Relaxed surfaces of MnCd3Te4 (I-42m)

Miller indices refer to the conventional cell with roughly a = 6.5 Å, c = 13.0 Å. A slab's termination, or an adsorbate's site, needn't be the most stable one. Unless it was free, the lattice is the bulk crystal's, which may come from another functional.

A (110) slab (18 Cd, 6 Mn and 24 Te atoms), relaxed in r2SCAN with the first 16 atoms held:
48
Lattice="7.9558 0 0 2.6715 15.0084 0 0 0 25.9362" pbc="T T F"
Cd 0 0 11.788
Te 2.657 1.012 11.788
Mn 2.657 3.752 11.788
Te 5.242 4.662 11.788
Cd 5.314 7.504 11.788
Te 7.971 8.516 11.788
Mn 7.97 11.256 11.788
Te 2.6 12.166 11.788
Te 1.364 4.667 14.024
Te 6.678 12.172 14.024
Cd 3.978 0 14.086
Te 6.663 0.915 14.149
Cd 6.635 3.752 14.086
Cd 1.336 7.504 14.086
Te 4.021 8.419 14.149
Cd 3.993 11.256 14.086
Te 2.686 0.844 6.986
Te 5.411 4.69 6.987
Te 8 8.349 6.986
Te 2.769 12.194 6.987
Cd 3.034 3.486 7.774
Mn 5.684 7.242 7.773
Cd 8.348 10.99 7.774
Mn 3.042 14.746 7.773
Cd 3.907 0.041 9.391
Cd 6.573 3.804 9.392
Cd 9.221 7.545 9.391
Cd 3.931 11.309 9.392
Te 6.617 0.948 9.464
Te 3.974 8.452 9.464
Te 1.318 4.7 9.606
Te 6.632 12.205 9.606
Te 2.549 0.939 16.352
Te 5.277 4.791 16.352
Te 7.863 8.443 16.352
Te 2.635 12.295 16.352
Mn 7.908 0.035 16.46
Cd 2.6 3.794 16.469
Mn 5.265 7.54 16.46
Cd 7.914 11.298 16.469
Cd 7.023 3.488 18.078
Cd 1.717 7.229 18.077
Cd 4.381 10.992 18.078
Cd 7.03 14.733 18.077
Te 6.788 0.829 18.805
Te 4.146 8.333 18.805
Te 1.459 4.603 18.911
Te 6.772 12.107 18.911

A (102) slab (30 Cd, 10 Mn and 40 Te atoms), relaxed in r2SCAN:
80
Lattice="13.0037 0 0 -6.5019 18.3773 0 0 0 23.6868" pbc="T T F"
Te -1.611 9.128 7.05
Te 4.891 9.128 7.05
Te -1.593 13.776 7.002
Te 4.909 13.776 7.002
Te 4.998 0.008 7.116
Te 11.5 0.008 7.116
Te -1.637 4.657 7.057
Te 4.865 4.657 7.057
Cd 3.632 2.302 7.843
Cd 10.134 2.302 7.843
Mn 3.623 6.9 7.83
Mn 10.125 6.9 7.83
Cd -2.884 11.468 7.822
Cd 3.618 11.468 7.822
Cd -2.871 16.087 7.843
Cd 3.631 16.087 7.843
Cd -0.164 13.781 9.427
Cd 6.338 13.781 9.427
Mn 6.354 0.01 9.471
Mn 12.856 0.01 9.471
Cd -0.171 4.604 9.459
Cd 6.331 4.604 9.459
Te 1.532 6.89 9.52
Te 8.034 6.89 9.52
Cd -0.173 9.18 9.469
Cd 6.329 9.18 9.469
Te 1.443 2.249 9.559
Te 7.945 2.249 9.559
Te 1.514 11.483 9.638
Te 8.016 11.483 9.638
Te -5.064 16.142 9.557
Te 1.438 16.142 9.557
Te 4.828 0.001 11.781
Te 11.33 0.001 11.781
Cd 3.127 2.301 11.845
Cd 9.629 2.301 11.845
Mn -3.368 11.49 11.841
Mn 3.133 11.49 11.841
Te -1.762 13.725 11.821
Te 4.74 13.725 11.821
Cd -3.368 16.081 11.832
Cd 3.134 16.081 11.832
Te 4.829 4.6 11.908
Te 11.33 4.6 11.908
Cd 3.135 6.897 11.854
Cd 9.637 6.897 11.854
Te -1.763 9.255 11.863
Te 4.739 9.255 11.863
Te 1.515 11.496 14.044
Te 8.017 11.496 14.044
Te 1.444 2.353 14.131
Te 7.946 2.353 14.131
Te 1.439 6.837 14.129
Te 7.941 6.837 14.129
Cd 6.331 -0.001 14.23
Cd 12.833 -0.001 14.23
Mn -0.148 4.593 14.22
Mn 6.354 4.593 14.22
Cd -0.174 13.799 14.215
Cd 6.328 13.799 14.215
Te -4.971 16.088 14.166
Te 1.53 16.088 14.166
Cd -0.163 9.198 14.256
Cd 6.339 9.198 14.256
Cd 3.633 2.297 15.847
Cd 10.135 2.297 15.847
Cd 3.633 6.89 15.842
Cd 10.135 6.89 15.842
Cd -2.883 11.51 15.861
Cd 3.619 11.51 15.861
Mn -2.881 16.079 15.857
Mn 3.621 16.079 15.857
Te -1.503 4.591 16.573
Te 4.998 4.591 16.573
Te -1.612 13.85 16.635
Te 4.889 13.85 16.635
Te -1.635 18.319 16.633
Te 4.867 18.319 16.633
Te -1.592 9.202 16.682
Te 4.91 9.202 16.682

A (103) slab (24 Cd, 8 Mn and 32 Te atoms), relaxed in r2SCAN with the first 26 atoms held:
64
Lattice="12.159 0 0 3.4768 12.5303 0 0 0 28.7925" pbc="T T F"
Mn 8.663 0.97 11.694
Mn 10.401 7.235 11.694
Te 12.093 5.125 12.136
Te 13.831 11.39 12.136
Cd 2.584 6.031 12.595
Cd 4.322 12.296 12.595
Te 4.293 3.824 13.102
Te 6.032 10.089 13.102
Cd 6.925 4.826 13.495
Cd 8.663 11.091 13.495
Te 8.663 2.611 13.889
Te 10.402 8.876 13.889
Cd 11.266 3.622 14.396
Cd 13.004 9.887 14.396
Te 0.911 1.48 14.855
Te 2.649 7.745 14.855
Mn 3.448 2.417 15.297
Mn 5.186 8.682 15.297
Te 5.139 0.307 15.739
Te 6.878 6.572 15.739
Cd 7.789 1.213 16.198
Cd 9.527 7.478 16.198
Te 11.237 5.271 16.705
Te 12.976 11.536 16.705
Cd 12.13 0.008 17.099
Cd 13.869 6.273 17.099
Te 13.004 4.788 7.298
Te 14.832 10.77 7.529
Te 4.98 3.412 8.238
Cd 10.358 0.514 8.405
Te 6.9 9.76 8.358
Mn 3.062 5.313 8.527
Mn 4.98 11.55 8.734
Te 11.175 8.4 9.355
Cd 7.164 4.373 9.471
Cd 9.289 10.37 9.63
Te 9.496 2.674 9.691
Cd 12.269 3.754 9.671
Cd 13.67 9.522 9.916
Te 1.585 1.223 10.281
Te 3.418 7.4 10.271
Cd 4.237 2.222 10.7
Cd 5.994 8.501 10.711
Te 6.096 0.095 11.26
Te 7.815 6.348 11.277
Te 3.575 4.106 17.428
Te 5.23 10.354 17.476
Cd 7.872 11.284 18.048
Cd 6.18 5.137 18.134
Te 7.941 2.882 18.488
Te 9.65 9.135 18.491
Mn 12.274 9.936 18.884
Mn 10.432 4.076 19.047
Te 12.301 1.967 19.193
Cd 4.288 8.362 19.216
Cd 3.017 2.171 19.274
Te 13.781 7.776 19.49
Cd 6.919 0.861 20.101
Cd 8.753 7.031 20.222
Te 4.285 0.168 20.548
Cd 10.583 0.415 20.488
Te 6.006 6.617 20.489
Te 10.512 5.32 21.321
Te 12.048 11.437 21.263
